Relaxed point defects in Sc2Hf4Re9Al3 (R-3m)

Each is one defect in a periodic cell, named by the atoms that it adds and removes. Nearby atoms may have rearranged, and its site needn't be the most stable one. Unless it was free, the lattice is the bulk crystal's, which may come from another functional.

One Sc vacancy (Al12Hf16Re36Sc7), relaxed in r2SCAN:
71
Lattice="10.4548 0 0 -5.2274 9.0541 0 20.9096 -12.0722 12.871" pbc="T T T"
Re 3.923 2.265 0.03
Re 6.532 2.265 0.03
Re 5.227 4.524 0.03
Hf 5.227 0.004 1.58
Hf 10.455 0 1.589
Hf 2.617 4.525 1.58
Hf 7.838 4.525 1.58
Al 7.841 -1.509 2.164
Al 13.069 -1.509 2.164
Al 5.227 3.018 2.182
Al 10.455 3.018 2.164
Sc 2.615 1.51 2.713
Sc 7.84 1.51 2.713
Sc 0 6.036 2.7
Sc 5.227 6.035 2.713
Re 7.841 -3.049 4.304
Re 13.069 -3.049 4.304
Re 6.508 -0.74 4.304
Re 9.176 -0.738 4.31
Re 11.734 -0.738 4.31
Re 14.402 -0.74 4.304
Re 5.227 1.478 4.312
Re 10.455 1.477 4.31
Re 3.894 3.788 4.312
Re 6.561 3.788 4.312
Re 9.122 3.788 4.304
Re 11.788 3.788 4.304
Hf 15.682 -3.018 5.849
Hf 10.455 -3.013 5.856
Hf 7.846 1.506 5.856
Hf 13.064 1.506 5.856
Al 10.455 -6.036 6.436
Al 15.682 -6.038 6.438
Al 7.843 -1.508 6.438
Al 13.067 -1.508 6.438
Hf 13.07 -4.526 7.012
Hf 18.294 -4.526 7.012
Hf 15.682 -0.002 7.012
Hf 10.455 0 7.125
Re 14.351 -6.81 8.565
Re 17.013 -6.81 8.565
Re 19.58 -6.804 8.564
Re 22.24 -6.804 8.564
Re 15.682 -4.493 8.571
Re 20.91 -4.5 8.564
Re 11.733 -2.275 8.565
Re 14.405 -2.28 8.571
Re 16.96 -2.28 8.571
Re 19.632 -2.275 8.565
Re 13.064 0.031 8.565
Re 18.301 0.031 8.565
Sc 20.91 -9.046 10.162
Sc 18.303 -4.531 10.162
Sc 23.516 -4.531 10.162
Al 15.682 -6.067 10.703
Al 20.91 -6.036 10.702
Al 13.042 -1.493 10.703
Al 18.323 -1.493 10.703
Hf 18.237 -7.579 11.257
Hf 23.583 -7.579 11.257
Hf 15.682 -3.018 11.282
Hf 20.91 -2.95 11.257
Re 19.601 -9.81 12.865
Re 22.218 -9.81 12.865
Re 20.91 -7.547 12.86
Re 16.988 -5.282 12.865
Re 19.601 -5.281 12.86
Re 22.218 -5.281 12.86
Re 24.832 -5.282 12.865
Re 18.296 -3.016 12.865
Re 23.524 -3.016 12.865

One Hf vacancy (Al12Hf15Re36Sc8), relaxed in r2SCAN:
71
Lattice="10.4548 0 0 -5.2274 9.0541 0 20.9096 -12.0722 12.871" pbc="T T T"
Re 3.923 2.265 0.004
Re 6.532 2.265 0.004
Re 0 4.539 0.002
Re 5.227 4.525 0.004
Re -1.296 6.785 0.002
Re 1.296 6.785 0.002
Hf 5.227 0.004 1.586
Hf 2.618 4.525 1.586
Hf 7.837 4.525 1.586
Al 7.856 -1.501 2.155
Al 13.054 -1.501 2.155
Al 5.227 3.018 2.166
Al 10.455 3.001 2.155
Sc 2.535 1.464 2.683
Sc 7.92 1.464 2.683
Sc 0 6.036 2.697
Sc 5.227 6.127 2.683
Re 7.842 -3.049 4.296
Re 13.067 -3.049 4.296
Re 6.508 -0.738 4.296
Re 14.402 -0.738 4.296
Re 5.227 1.475 4.291
Re 3.891 3.789 4.291
Re 6.563 3.789 4.291
Re 9.12 3.787 4.296
Re 11.789 3.787 4.296
Re 9.183 -0.734 4.357
Re 11.726 -0.734 4.357
Re 10.455 1.468 4.357
Hf 10.455 -3.011 5.849
Hf 15.682 -3.018 5.84
Hf 7.847 1.505 5.849
Hf 13.062 1.505 5.849
Al 15.682 -6.028 6.441
Al 13.076 -1.513 6.441
Al 18.289 -1.513 6.441
Al 5.227 3.018 6.423
Hf 13.07 -4.526 7.018
Hf 18.294 -4.526 7.018
Hf 10.455 0 7.043
Hf 15.682 -0.002 7.018
Re 14.346 -6.808 8.568
Re 17.018 -6.808 8.568
Re 19.579 -6.805 8.564
Re 22.241 -6.805 8.564
Re 15.682 -4.49 8.572
Re 20.91 -4.499 8.564
Re 11.732 -2.28 8.568
Re 14.407 -2.282 8.572
Re 16.957 -2.282 8.572
Re 19.633 -2.28 8.568
Re 13.068 0.034 8.568
Re 18.297 0.034 8.568
Sc 20.91 -9.065 10.164
Sc 26.137 -9.054 10.174
Sc 18.287 -4.522 10.164
Sc 23.533 -4.522 10.164
Al 15.682 -6.046 10.702
Al 20.91 -6.036 10.695
Al 13.06 -1.504 10.702
Al 18.304 -1.504 10.702
Hf 18.295 -7.546 11.277
Hf 23.524 -7.546 11.277
Hf 20.91 -3.017 11.277
Hf 15.682 -3.018 11.425
Re 19.606 -9.804 12.851
Re 22.213 -9.804 12.851
Re 16.995 -5.281 12.851
Re 24.824 -5.281 12.851
Re 18.298 -3.023 12.851
Re 23.521 -3.023 12.851

One Re vacancy (Al12Hf16Re35Sc8), relaxed in r2SCAN:
71
Lattice="10.4548 0 0 -5.2274 9.0541 0 20.9096 -12.0722 12.871" pbc="T T T"
Re 7.841 0 0
Re 1.357 2.21 0.015
Re 3.871 2.21 0.015
Re 0 4.527 0
Re 5.227 4.527 0
Re 1.296 6.79 0.004
Re 3.931 6.79 0.004
Hf 5.282 0.016 1.598
Hf 10.4 0.016 1.598
Hf 2.614 4.527 1.591
Hf 7.841 4.552 1.569
Al 13.069 -1.436 2.105
Al 7.841 -1.502 2.166
Al 5.226 3.021 2.16
Al 10.456 3.021 2.16
Sc 2.614 1.547 2.721
Sc 7.841 1.527 2.71
Sc -0.007 6.048 2.697
Sc 5.235 6.048 2.697
Re 7.841 -3.041 4.305
Re 13.069 -3.036 4.284
Re 6.505 -0.733 4.304
Re 9.177 -0.733 4.304
Re 11.737 -0.727 4.28
Re 14.4 -0.727 4.28
Re 5.233 1.488 4.309
Re 10.449 1.488 4.309
Re 3.896 3.795 4.302
Re 6.561 3.799 4.3
Re 9.121 3.799 4.3
Re 11.786 3.795 4.302
Hf 10.457 -3.013 5.844
Hf 15.68 -3.013 5.844
Hf 7.841 1.512 5.857
Hf 13.069 1.506 5.852
Al 15.683 -6.036 6.435
Al 20.908 -6.036 6.435
Al 13.069 -1.504 6.422
Al 18.296 -1.514 6.449
Hf 13.069 -4.53 7.014
Hf 18.296 -4.524 7.019
Hf 10.453 -0.005 7.027
Hf 15.684 -0.005 7.027
Re 14.349 -6.817 8.571
Re 17.014 -6.813 8.569
Re 19.578 -6.813 8.569
Re 22.243 -6.817 8.571
Re 15.676 -4.506 8.562
Re 20.916 -4.506 8.562
Re 11.733 -2.285 8.567
Re 14.404 -2.285 8.567
Re 16.965 -2.291 8.591
Re 19.627 -2.291 8.591
Re 13.069 0.023 8.566
Re 18.296 0.018 8.587
Sc 20.917 -9.066 10.174
Sc 26.13 -9.066 10.174
Sc 18.296 -4.565 10.15
Sc 23.523 -4.545 10.161
Al 15.683 -6.039 10.711
Al 20.909 -6.039 10.711
Al 13.069 -1.516 10.705
Al 18.296 -1.582 10.766
Hf 23.523 -7.57 11.302
Hf 18.296 -7.545 11.28
Hf 15.628 -3.034 11.273
Hf 20.964 -3.034 11.273
Re 19.613 -9.808 12.867
Re 27.433 -9.808 12.867
Re 17.039 -5.228 12.856
Re 19.553 -5.228 12.856

One Al vacancy (Al11Hf16Re36Sc8), relaxed in r2SCAN:
71
Lattice="10.4548 0 0 -5.2274 9.0541 0 20.9096 -12.0722 12.871" pbc="T T T"
Re 2.615 0 0
Re 7.84 0 0
Re -1.308 2.265 0
Re 1.308 2.265 0
Re 3.922 2.264 0.01
Re 6.533 2.264 0.01
Re 5.227 4.525 0.01
Re -3.92 6.789 0
Re 3.92 6.789 0
Hf 5.227 0.003 1.591
Hf 10.455 0 1.593
Hf 2.616 4.525 1.591
Hf 7.838 4.525 1.591
Al 7.844 -1.508 2.168
Al 13.066 -1.508 2.168
Al 5.227 3.018 2.201
Al 10.455 3.015 2.168
Sc 2.62 1.512 2.724
Sc 7.835 1.512 2.724
Sc 0 6.036 2.705
Sc 5.227 6.029 2.724
Re 7.845 -3.059 4.309
Re 13.065 -3.059 4.309
Re 6.501 -0.731 4.309
Re 9.173 -0.74 4.306
Re 11.737 -0.74 4.306
Re 14.409 -0.731 4.309
Re 10.455 1.481 4.306
Re 9.111 3.79 4.309
Re 11.799 3.79 4.309
Re 5.227 1.513 4.367
Re 3.924 3.771 4.367
Re 6.531 3.771 4.367
Hf 10.455 -3.015 5.857
Hf 15.682 -3.018 5.858
Hf 7.844 1.507 5.857
Hf 13.066 1.507 5.857
Al 15.682 -6.036 6.435
Al 7.841 -1.509 6.435
Al 13.069 -1.509 6.435
Hf 13.072 -4.525 7.014
Hf 18.293 -4.525 7.014
Hf 10.455 0 7.013
Hf 15.682 -0.003 7.014
Re 19.606 -6.789 8.504
Re 22.213 -6.789 8.504
Re 20.91 -4.531 8.504
Re 14.338 -6.808 8.562
Re 17.026 -6.808 8.562
Re 15.682 -4.499 8.565
Re 11.728 -2.287 8.562
Re 14.4 -2.278 8.565
Re 16.964 -2.278 8.565
Re 19.636 -2.287 8.562
Re 13.072 0.041 8.562
Re 18.292 0.041 8.562
Sc 20.91 -9.047 10.147
Sc 18.302 -4.53 10.147
Sc 23.518 -4.53 10.147
Sc 26.137 -9.054 10.166
Al 15.682 -6.033 10.703
Al 20.91 -6.036 10.67
Al 13.071 -1.51 10.703
Al 18.293 -1.51 10.703
Hf 18.299 -7.544 11.28
Hf 23.521 -7.544 11.28
Hf 15.682 -3.018 11.278
Hf 20.91 -3.021 11.28
Re 20.91 -7.543 12.861
Re 19.604 -5.282 12.861
Re 22.215 -5.282 12.861
